Relaxed structures from a DFT study of these cases:
- Si on Ga's site near the interface of amorphous HfO2 on amorphous InGa3Zn2O8
- Si on Ga's site with added H near the interface of amorphous HfO2 on amorphous InGa3Zn2O8

They can include metastable forms and reference structures, such as a clean host or a free molecule. Learned potentials proposed many of the starting structures, and made any amorphous part.

A periodic cell (Ga29Hf40In10O160SiZn20, charge +1), relaxed in HSE06:
260
Lattice="11 0 0 0 11 0 0 0 25.96" pbc="T T T"
O 6.297 8.386 0.014
Ga 0.876 4.846 0.177
O 0.634 1.318 0.369
Ga 1.816 9.343 0.556
O 4.517 5.742 0.728
O 4.294 10.973 0.657
O 0.538 8.045 0.831
O 10.285 5.837 0.941
O 3.455 8.45 0.906
Zn 4.766 1.878 0.978
In 9.747 2.421 1.089
O 7.722 9.939 1.323
Zn 7.295 0.83 1.707
O 1.834 5.491 1.673
O 7.191 5.844 1.713
Zn 7.087 7.949 1.785
In 9.791 9.785 1.839
O 1.04 10.35 1.944
Ga 1.403 1.272 2.12
O 6.219 2.607 2.131
Zn 5.701 4.568 2.063
Ga 4.506 9.758 2.085
O 3.154 2.006 2.175
Ga 0.517 6.757 2.27
O 0.592 3 2.384
In 3.468 6.75 2.437
O 9.034 7.76 2.364
O 9.354 0.84 2.465
O 8.916 3.716 2.545
Ga 8.91 5.606 2.53
Zn 2.619 3.822 2.684
O 5.215 8.058 2.862
O 5.78 0.036 2.98
O 1.728 7.837 3.151
O 4.225 4.896 3.362
O 10.606 5.767 3.549
O 3.354 10.146 3.472
Zn 7.55 2.875 3.591
Zn 4.043 0.994 3.689
Ga 1.526 9.646 3.727
Ga 0.162 4.039 3.878
O 10.289 9.613 3.99
O 1.185 0.727 4.074
O 8.203 6.033 4.306
In 10.095 0.764 4.481
In 9.041 7.944 4.511
Ga 6.749 10.626 4.46
O 1.9 4.206 4.567
Ga 5.428 7.859 4.705
O 7.084 8.861 4.693
O 8.04 0.919 4.946
O 3.452 6.864 4.894
O 10.259 2.908 5.015
O 6.605 3.533 5.083
Ga 3.448 5.023 5.143
O 3.697 1.914 5.286
Ga 7.194 5.171 5.521
O 1.611 9.301 5.588
O 5.892 6.425 5.714
O 5.894 0.205 5.983
In 1.897 1.252 6.011
Ga 2.719 7.988 6.117
Zn 5.075 2.87 6.156
O 4.537 8.67 6.326
O 10.781 0.305 6.532
O 9.697 7.896 6.506
Zn 0.008 9.313 6.673
Ga 7.486 1.071 6.752
Ga 10.454 3.359 6.772
O 4.087 4.505 6.816
O 10.61 5.14 7.08
Ga 4.723 10.356 7.071
O 7.95 5.123 7.229
O 3.044 0.037 7.4
O 1.02 2.575 7.368
Zn 5.607 7.226 7.402
Ga 9.173 6.477 7.545
O 6.334 2.279 7.568
O 9.101 2.312 7.595
O 1.955 7.425 7.693
O 8.315 10.763 7.856
Ga 9.965 0.636 8.208
Zn 0.876 5.817 8.281
O 7.342 7.595 8.256
O 5.76 10.32 8.585
In 7.673 3.6 8.655
Ga 4.238 4.69 8.727
O 0.417 9.963 8.678
Ga 7.447 9.367 8.82
O 4.485 6.652 8.883
Ga 2.23 10.449 8.932
Zn 5.606 1.391 9.133
Zn 1.752 2.748 9.078
O 3.745 2.944 9.167
O 10.035 6.471 9.233
Ga 2.763 7.409 9.408
O 6.02 4.646 9.531
O 2.276 5.526 9.627
O 3.4 9.188 9.611
O 2.034 0.895 10.023
O 9.947 0.958 10.065
O 7.217 2.093 10.103
In 6.355 6.643 10.139
O 8.967 9.225 10.133
Ga 10.784 9.019 10.153
O 8.806 4.292 10.443
O 6.451 8.818 10.491
Si 9.455 5.809 10.626
O 1.211 7.901 10.556
O 4.927 0.666 10.741
O 0.864 3.33 10.694
Ga 4.861 9.84 10.666
Ga 8.347 0.963 11.005
O 8.243 6.743 11.124
Zn 0.592 0.707 11.232
In 3.529 2.063 11.152
Ga 1.742 4.88 11.41
Zn 7.181 3.465 11.621
O 10.713 5.562 11.627
O 3.419 4.056 11.716
Ga 7.947 8.86 11.688
O 5.19 6.616 11.851
O 0.194 9.796 11.868
In 10.249 3.188 12.121
O 7.724 10.713 12.186
O 4.484 9.385 12.385
O 8.394 2.124 12.491
Ga 4.716 5.03 12.514
Ga 1.128 8.127 12.473
O 1.986 6.393 12.723
O 2.902 1.14 12.89
O 0.097 1.405 12.963
O 5.986 3.822 13.009
O 1.137 3.918 13.242
Zn 5.657 8.042 13.174
O 7.572 8.199 13.305
O 10.571 7.614 13.435
Zn 10.405 10.523 13.48
Zn 3.413 10.331 13.577
O 9.56 4.327 13.741
Hf 0.089 5.675 13.827
O 2.136 8.674 14.008
Hf 7.419 0.855 14.105
Hf 1.779 2.245 14.084
O 4.22 5.31 14.298
Zn 8.952 7.692 14.543
Hf 3.12 6.961 14.668
O 8.883 10.722 14.716
O 5.724 1.891 14.917
O 4.899 7.916 14.949
Hf 5.317 3.844 15.177
O 0.323 10.55 15.166
O 6.193 10.49 15.231
O 8.556 2.158 15.299
O 1.544 5.778 15.26
O 3.149 2.973 15.432
O 3.096 10.813 15.421
O 7.037 4.921 15.595
O 9.969 5.975 15.59
Hf 8.898 4.176 15.715
O 0.696 1.991 15.752
Hf 9.993 0.857 16.094
O 8.001 7.905 16.167
Hf 1.566 9.432 16.164
Hf 4.755 0.587 16.293
Hf 6.17 8.743 16.391
O 2.687 7.66 16.571
O 10.964 8.09 16.787
O 10.939 4.051 16.943
Hf 0.594 6.155 17.023
Hf 1.889 2.994 17.162
O 5.285 3.98 17.172
O 4.757 9.79 17.482
O 9.951 10.403 17.536
O 5.467 7.199 17.601
O 6.07 1.175 17.717
O 8.414 4.3 17.674
O 3.531 1.781 17.815
Hf 6.775 5.566 17.844
Hf 9.085 8.497 17.818
O 9.588 1.855 17.864
O 2.139 10.066 17.907
O 2.127 4.861 17.957
O 7.344 9.59 18.031
Hf 3.645 8.087 18.419
O 1.092 1.752 18.585
O 8.191 6.813 18.699
Hf 10.068 3.656 18.84
Hf 5.285 2.786 18.855
O 10.738 5.757 18.872
O 1.676 7.555 19.041
Hf 10.171 0.465 19.244
Hf 2.705 0.477 19.32
Hf 6.564 0.011 19.357
O 6.108 4.706 19.492
O 3.827 6.404 19.627
O 10.099 8.394 19.594
O 6.971 2.091 19.867
Hf 1.783 5.646 19.896
O 4.673 0.938 19.991
O 3.488 9.429 20.017
O 8.859 4.494 20.217
O 0.832 10.734 20.167
O 8.475 10.817 20.163
O 0.752 3.91 20.272
O 9.918 2.098 20.45
O 4.173 3.424 20.439
Hf 9.437 6.459 20.434
Hf 0.891 8.742 20.557
O 6.232 9.8 21.012
O 2.379 1.589 21.126
Hf 4.723 5.317 21.178
Hf 7.621 3.307 21.323
O 0.392 6.752 21.28
O 8.091 7.679 21.351
Hf 0.594 2.34 21.522
O 2.66 5.59 21.726
Hf 4.423 9.053 21.852
Hf 8.18 9.617 21.855
Hf 4.212 2.009 22.023
O 6.608 4.911 22.014
O 5.312 7.185 21.989
O 10.328 9.461 21.975
O 2.318 8.424 22.079
O 9.1 5.646 22.438
O 6.222 2.16 22.525
O 4.234 10.963 22.524
O 4.222 3.972 22.901
Hf 7.245 6.668 22.946
O 8.694 2.815 22.961
O 0.475 3.489 23.133
Hf 1.659 6.764 23.064
O 0.454 0.945 23.227
O 7.248 8.697 23.515
O 8.727 10.743 23.526
Hf 10.727 10.16 23.785
Hf 9.65 4.385 23.893
O 3.174 1.704 24.028
O 0.38 8.202 23.979
O 4.288 8.917 24.008
Hf 7.102 2.2 24.416
O 3.123 6.358 24.394
O 0.331 5.786 24.501
O 5.808 5.969 24.474
Hf 3.937 10.851 24.554
O 6.088 0.298 24.69
Hf 1.273 2.187 24.664
O 8.525 6.53 24.707
Hf 4.147 4.485 24.783
O 1.923 10.28 24.956
O 8.037 3.914 25.084
Hf 7.525 9.955 25.159
O 5.419 3.004 25.404
Hf 10.221 7.348 25.389
Hf 4.649 7.458 25.354
O 10.684 3.491 25.536
O 2.34 3.823 25.471
O 9.636 9.396 25.526
Zn 7.227 5.487 25.807
O 8.212 1.274 25.897

A periodic cell (Ga29Hf40In10O160SiZn20, net moment 1 μB), relaxed in HSE06:
260
Lattice="11 0 0 0 11 0 0 0 25.96" pbc="T T T"
O 6.315 8.376 0.002
Ga 0.875 4.844 0.182
O 0.64 1.316 0.358
Ga 1.824 9.333 0.551
O 4.294 10.973 0.644
O 4.519 5.738 0.711
O 0.591 7.994 0.786
O 10.282 5.827 0.935
O 3.468 8.451 0.896
Zn 4.768 1.877 0.985
In 9.743 2.427 1.089
O 7.715 9.945 1.317
Zn 7.295 0.837 1.71
O 1.839 5.484 1.671
O 7.191 5.851 1.71
Zn 7.093 7.954 1.792
In 9.784 9.799 1.844
O 1.024 10.335 1.922
Ga 1.397 1.27 2.117
O 6.229 2.602 2.124
Zn 5.723 4.561 2.094
Ga 4.507 9.76 2.081
O 3.15 2.005 2.163
Ga 0.518 6.753 2.263
O 9.055 7.77 2.345
O 0.585 3.003 2.372
In 3.469 6.752 2.442
O 9.349 0.848 2.46
O 8.899 3.713 2.536
Ga 8.908 5.598 2.532
Zn 2.629 3.82 2.684
O 5.22 8.06 2.852
O 5.769 0.035 2.974
O 1.721 7.84 3.138
O 4.232 4.901 3.355
O 3.338 10.147 3.45
O 10.606 5.763 3.54
Zn 7.569 2.834 3.615
Zn 4.033 0.989 3.689
Ga 1.51 9.646 3.724
Ga 0.17 4.039 3.877
O 10.299 9.621 3.983
O 1.185 0.731 4.052
O 8.198 6.045 4.293
In 10.097 0.771 4.488
In 9.053 7.949 4.51
Ga 6.749 10.636 4.455
O 1.908 4.212 4.553
Ga 5.436 7.871 4.702
O 7.094 8.869 4.67
O 8.028 0.954 4.925
O 3.447 6.868 4.883
O 10.254 2.92 5.011
O 6.588 3.553 5.059
Ga 3.455 5.028 5.144
O 3.697 1.922 5.275
Ga 7.196 5.179 5.515
O 1.611 9.303 5.584
O 5.892 6.433 5.708
O 5.902 0.202 5.987
In 1.899 1.255 6.013
Ga 2.723 7.992 6.117
Zn 5.077 2.876 6.151
O 4.542 8.674 6.321
O 10.791 0.318 6.53
O 9.699 7.908 6.506
Zn 0.013 9.321 6.684
Ga 7.489 1.08 6.752
Ga 10.455 3.374 6.773
O 4.089 4.51 6.818
O 10.604 5.16 7.068
Ga 4.729 10.358 7.08
O 7.942 5.133 7.226
O 3.049 0.043 7.404
O 1.035 2.608 7.356
Zn 5.614 7.23 7.402
Ga 9.166 6.491 7.548
O 6.333 2.289 7.564
O 9.107 2.322 7.597
O 1.962 7.429 7.697
O 8.321 10.768 7.85
Ga 9.968 0.644 8.214
Zn 0.884 5.817 8.267
O 7.35 7.6 8.262
O 5.76 10.326 8.599
In 7.676 3.607 8.654
Ga 4.243 4.687 8.73
O 0.414 9.971 8.684
Ga 7.452 9.375 8.823
O 4.494 6.65 8.887
Ga 2.231 10.453 8.934
Zn 5.585 1.408 9.131
Zn 1.752 2.749 9.076
O 3.754 2.937 9.172
O 10.036 6.472 9.239
Ga 2.77 7.411 9.412
O 6.024 4.637 9.567
O 2.277 5.526 9.632
O 3.402 9.192 9.62
O 2.034 0.897 10.033
O 9.934 0.973 10.08
O 7.209 2.095 10.1
In 6.356 6.645 10.143
O 8.966 9.234 10.144
Ga 10.785 9.011 10.152
O 8.817 4.29 10.465
O 6.45 8.814 10.503
Si 9.459 5.815 10.632
O 1.216 7.901 10.566
O 0.86 3.329 10.698
Ga 4.865 9.846 10.666
O 4.942 0.672 10.763
Ga 8.326 0.956 11.007
O 8.247 6.747 11.138
Zn 0.577 0.71 11.228
In 3.526 2.058 11.155
Ga 1.736 4.882 11.403
Zn 7.146 3.462 11.604
O 10.721 5.576 11.634
O 3.408 4.051 11.732
Ga 7.948 8.853 11.694
O 5.189 6.616 11.861
O 0.196 9.797 11.875
In 10.224 3.187 12.101
O 7.719 10.708 12.203
O 4.479 9.388 12.39
O 8.363 2.122 12.501
Ga 4.71 5.029 12.513
Ga 1.128 8.133 12.476
O 1.989 6.399 12.738
O 2.896 1.142 12.903
O 0.085 1.413 12.969
O 5.979 3.824 13.023
O 1.129 3.924 13.243
Zn 5.651 8.046 13.172
O 7.566 8.199 13.316
O 10.574 7.618 13.45
Zn 10.399 10.527 13.478
Zn 3.406 10.336 13.575
O 9.556 4.329 13.737
Hf 0.087 5.675 13.824
O 2.132 8.678 14.021
Hf 7.419 0.857 14.098
Hf 1.764 2.253 14.075
O 4.214 5.308 14.303
Zn 8.951 7.696 14.542
Hf 3.114 6.956 14.664
O 8.879 10.724 14.722
O 5.721 1.883 14.918
O 4.895 7.911 14.953
Hf 5.31 3.839 15.17
O 0.318 10.546 15.169
O 6.19 10.483 15.236
O 8.556 2.16 15.302
O 1.542 5.772 15.263
O 3.144 2.973 15.434
O 3.099 10.804 15.429
O 7.03 4.922 15.596
O 9.969 5.971 15.594
Hf 8.892 4.178 15.705
O 0.696 1.987 15.754
Hf 9.991 0.856 16.093
O 8 7.9 16.169
Hf 1.568 9.43 16.157
Hf 4.758 0.58 16.291
Hf 6.167 8.736 16.387
O 2.681 7.652 16.574
O 10.962 8.089 16.789
O 10.943 4.046 16.944
Hf 0.595 6.154 17.02
Hf 1.889 2.99 17.158
O 5.287 3.971 17.171
O 4.759 9.782 17.486
O 9.946 10.401 17.538
O 5.465 7.193 17.602
O 6.07 1.168 17.719
O 8.415 4.297 17.668
O 3.531 1.778 17.817
Hf 6.773 5.56 17.839
Hf 9.084 8.493 17.817
O 9.584 1.85 17.867
O 2.143 10.059 17.907
O 2.129 4.858 17.956
O 7.343 9.585 18.034
Hf 3.643 8.084 18.416
O 1.09 1.742 18.581
O 8.19 6.808 18.696
Hf 10.067 3.651 18.833
Hf 5.286 2.781 18.854
O 10.738 5.754 18.869
O 1.675 7.552 19.042
Hf 10.174 0.462 19.243
Hf 2.705 0.472 19.318
Hf 6.566 0.006 19.359
O 6.105 4.702 19.488
O 3.825 6.401 19.628
O 10.099 8.391 19.592
O 6.973 2.087 19.865
Hf 1.782 5.643 19.893
O 4.674 0.932 19.99
O 3.489 9.424 20.016
O 8.855 4.488 20.207
O 0.835 10.727 20.164
O 8.477 10.814 20.163
O 0.751 3.906 20.264
O 4.173 3.42 20.439
Hf 9.437 6.452 20.429
O 9.917 2.094 20.451
Hf 0.89 8.736 20.559
O 6.236 9.797 21.017
O 2.378 1.589 21.122
Hf 4.722 5.312 21.179
Hf 7.624 3.303 21.323
O 0.391 6.746 21.276
O 8.093 7.675 21.344
Hf 0.593 2.34 21.522
O 2.656 5.582 21.723
Hf 4.423 9.048 21.852
Hf 8.187 9.611 21.856
Hf 4.21 2.007 22.025
O 6.609 4.906 22.009
O 5.316 7.181 21.983
O 10.333 9.462 21.97
O 2.319 8.417 22.078
O 9.1 5.636 22.422
O 6.222 2.154 22.517
O 4.228 10.959 22.517
O 4.225 3.972 22.901
Hf 7.251 6.662 22.943
O 8.69 2.818 22.964
O 0.469 3.491 23.126
Hf 1.658 6.755 23.066
O 0.455 0.944 23.221
O 7.271 8.686 23.516
O 8.736 10.738 23.523
Hf 10.736 10.155 23.787
Hf 9.641 4.394 23.902
O 3.17 1.7 24.019
O 0.366 8.191 23.961
O 4.297 8.915 24.003
Hf 7.1 2.193 24.415
O 3.132 6.361 24.382
O 0.332 5.78 24.497
O 5.817 5.965 24.464
Hf 3.933 10.846 24.55
O 6.087 0.289 24.672
Hf 1.271 2.191 24.659
O 8.54 6.488 24.692
Hf 4.151 4.486 24.789
O 1.92 10.264 24.942
O 8.034 3.9 25.095
Hf 7.53 9.96 25.161
O 5.416 2.994 25.392
Hf 10.222 7.345 25.39
Hf 4.659 7.456 25.356
O 10.683 3.488 25.53
O 2.339 3.826 25.46
O 9.645 9.389 25.527
Zn 7.223 5.479 25.81
O 8.213 1.255 25.879

A periodic cell (Ga29HHf40In10O160SiZn20, charge +2), relaxed in r2SCAN:
261
Lattice="11 0 0 0 11 0 0 0 25.96" pbc="T T T"
O 6.254 8.405 0.003
Ga 0.861 4.895 0.138
O 0.636 1.44 0.507
Ga 1.802 9.412 0.562
O 4.348 10.956 0.654
O 4.509 5.732 0.788
Zn 4.845 1.849 0.948
O 10.281 5.871 0.934
O 0.42 8.193 0.877
O 3.408 8.459 0.916
In 9.719 2.424 1.054
O 7.735 9.936 1.31
O 1.828 5.614 1.604
Zn 7.313 0.818 1.712
O 7.201 5.833 1.714
Zn 7.111 7.951 1.745
In 9.818 9.785 1.828
Zn 5.692 4.57 2.037
O 1.089 10.416 1.976
O 3.239 1.986 2.138
O 6.235 2.637 2.126
Ga 4.53 9.777 2.096
Ga 1.459 1.328 2.211
Zn 2.71 3.874 2.287
Ga 0.486 6.829 2.254
O 9.039 7.758 2.37
O 9.374 0.853 2.468
O 8.956 3.699 2.529
Ga 8.931 5.586 2.522
In 3.457 6.807 2.462
O 0.862 3.156 2.584
O 5.282 8.089 2.805
O 5.813 0.064 2.988
O 1.692 7.873 3.188
O 4.104 4.795 3.359
O 3.393 10.16 3.513
Zn 7.567 2.881 3.569
O 10.63 5.813 3.561
Zn 4.089 1.03 3.716
Ga 1.527 9.687 3.734
Ga 0.32 4.163 4.029
O 10.325 9.629 4.013
O 1.195 0.749 4.114
O 8.233 5.994 4.303
In 10.103 0.794 4.495
In 9.104 7.908 4.509
Ga 6.779 10.613 4.462
Ga 5.511 7.842 4.648
O 3.596 6.94 4.746
O 7.143 8.851 4.723
O 8.054 0.922 4.951
O 10.328 2.966 5.042
O 6.645 3.476 5.109
O 3.617 2.031 5.248
O 1.734 4.768 5.185
Ga 3.595 5.075 5.166
Ga 7.251 5.122 5.527
O 5.887 6.338 5.621
O 1.658 9.348 5.61
O 5.851 0.246 5.939
Ga 2.863 8.074 5.988
In 1.906 1.202 6.074
Zn 5.053 2.864 6.161
O 4.649 8.665 6.296
O 9.836 7.788 6.48
O 10.807 0.284 6.592
Ga 7.441 1.096 6.738
Zn 0.024 9.289 6.664
Ga 10.411 3.338 6.832
Zn 1.184 5.699 6.793
O 4.135 4.509 6.874
Ga 4.755 10.343 7.069
O 10.499 5.096 7.317
O 7.891 5.173 7.281
Zn 5.766 7.159 7.323
O 1.025 2.604 7.369
O 3.052 10.966 7.422
O 2.153 7.201 7.472
O 6.273 2.27 7.579
O 9.035 2.284 7.558
Ga 9.162 6.526 7.656
O 8.266 10.734 7.797
Ga 9.88 0.621 8.188
O 7.444 7.613 8.225
In 7.627 3.589 8.639
O 5.726 10.284 8.609
O 0.414 9.674 8.673
Ga 4.228 4.609 8.836
O 4.659 6.63 8.779
Ga 7.411 9.375 8.837
Ga 2.181 10.295 8.91
Zn 1.763 2.721 9.069
Zn 5.479 1.426 9.162
O 3.775 2.799 9.195
Ga 2.893 7.194 9.235
O 9.958 6.78 9.395
O 3.317 9.01 9.607
O 6.001 4.554 9.693
O 2.642 5.414 9.784
O 1.95 0.766 9.961
O 9.913 0.946 10.015
Ga 10.611 8.679 10.026
O 7.181 2.036 10.065
In 6.32 6.604 10.184
O 8.879 9.312 10.175
O 8.864 4.313 10.306
H 0.818 6.695 10.526
O 1.187 7.598 10.509
O 6.409 8.756 10.495
Ga 4.795 9.739 10.646
O 1.008 3.266 10.739
Si 9.413 5.827 10.664
O 4.875 0.561 10.751
Ga 8.318 0.928 11
Zn 0.5 0.468 11.135
In 3.4 1.871 11.201
O 8.167 6.683 11.233
Zn 7.146 3.44 11.508
Ga 1.963 4.709 11.514
O 10.693 5.527 11.63
Ga 7.878 8.864 11.729
O 0.176 9.553 11.786
O 3.577 3.83 11.881
O 5.064 6.62 11.852
In 10.261 3.162 12.056
O 7.654 10.713 12.213
O 8.385 2.146 12.43
O 4.441 9.279 12.372
Ga 4.778 5.001 12.534
Ga 1.115 8.045 12.565
O 10.986 1.27 12.803
O 2.01 6.297 12.753
O 2.781 0.892 12.919
O 6.304 4.126 13.006
Zn 5.639 7.987 13.195
O 1.2 3.771 13.258
O 7.548 8.195 13.358
O 10.568 7.507 13.492
Zn 10.434 10.39 13.46
Zn 3.478 10.198 13.655
O 9.672 4.211 13.817
Hf 0.16 5.572 13.874
Hf 7.403 0.797 14.108
Hf 1.571 1.975 14.075
O 2.125 8.585 14.066
O 4.299 5.237 14.368
Zn 8.881 7.478 14.563
O 5.718 2.023 14.707
Hf 3.179 6.908 14.743
O 8.949 10.669 14.692
O 4.91 7.932 14.983
O 0.572 10.801 15.036
Hf 5.742 4.016 15.068
O 8.461 2.121 15.324
O 1.617 5.669 15.331
O 6.143 10.609 15.254
O 3.019 2.443 15.464
O 3.319 10.548 15.538
O 7.328 5.058 15.623
O 10.044 5.947 15.626
O 0.386 2.221 15.703
Hf 9.129 4.068 15.841
Hf 9.956 0.843 16.085
Hf 4.595 0.983 16.117
O 7.939 7.883 16.169
Hf 1.556 9.453 16.179
Hf 6.159 8.863 16.445
O 2.697 7.651 16.609
O 10.995 8.097 16.708
O 5.385 3.951 17.037
Hf 1.824 2.994 17.139
O 10.956 4.115 17.061
Hf 0.684 6.196 17.09
O 10.149 10.379 17.474
O 5.949 1.21 17.598
O 5.48 7.187 17.561
O 8.44 4.264 17.743
Hf 9.139 8.494 17.748
Hf 6.855 5.629 17.818
O 9.53 1.835 17.854
O 3.493 1.867 17.864
O 4.94 9.72 17.92
O 7.5 9.71 17.889
O 2.152 10.085 17.903
O 2.185 4.825 18.002
Hf 3.688 8.078 18.45
O 1.048 1.781 18.536
O 8.244 6.847 18.688
Hf 5.27 2.841 18.801
Hf 10.068 3.646 18.917
O 10.758 5.76 18.916
O 1.66 7.51 18.991
Hf 10.074 0.421 19.235
Hf 6.412 10.947 19.207
Hf 2.674 0.503 19.316
O 6.097 4.752 19.438
O 10.137 8.438 19.543
O 3.845 6.449 19.669
O 6.917 2.095 19.783
Hf 1.787 5.617 19.929
O 4.624 0.945 19.982
O 3.264 9.424 20.092
O 8.364 10.808 20.102
O 0.772 10.789 20.173
O 0.743 3.894 20.338
O 8.879 4.533 20.295
O 9.881 2.077 20.442
O 4.17 3.451 20.424
Hf 9.464 6.512 20.462
Hf 0.968 8.775 20.51
O 6.128 9.751 20.907
O 2.358 1.591 21.137
Hf 4.744 5.33 21.181
Hf 7.591 3.275 21.264
O 0.411 6.793 21.279
O 8.043 7.686 21.322
Hf 0.562 2.28 21.547
O 2.667 5.607 21.751
Hf 8.078 9.638 21.789
Hf 4.37 9.054 21.869
O 10.252 9.458 21.925
Hf 4.208 2.015 21.989
O 6.637 4.918 21.995
O 5.276 7.185 22.03
O 2.284 8.455 22.144
O 6.224 2.155 22.492
O 9.135 5.749 22.52
O 4.24 10.972 22.526
O 8.722 2.801 22.89
O 4.237 3.974 22.892
Hf 7.223 6.695 22.962
Hf 1.643 6.783 23.075
O 0.534 3.462 23.154
O 0.408 0.947 23.267
O 7.128 8.741 23.457
O 8.638 10.779 23.461
Hf 10.629 10.16 23.718
Hf 9.695 4.341 23.82
O 3.187 1.742 24.029
O 0.377 8.243 23.999
O 4.228 8.925 24.034
Hf 7.123 2.205 24.376
O 3.09 6.335 24.429
O 0.296 5.811 24.485
O 5.774 5.954 24.495
Hf 3.946 10.877 24.558
O 6.083 0.333 24.681
Hf 1.295 2.147 24.712
Hf 4.152 4.47 24.769
O 8.415 6.722 24.773
O 8.055 3.958 25.003
O 1.92 10.419 25.006
Hf 7.484 9.941 25.127
O 5.456 3.014 25.389
Hf 10.179 7.383 25.376
Hf 4.607 7.459 25.368
O 10.684 3.514 25.527
O 9.577 9.438 25.456
O 2.351 3.81 25.559
Zn 7.234 5.491 25.801
O 8.21 1.303 25.89
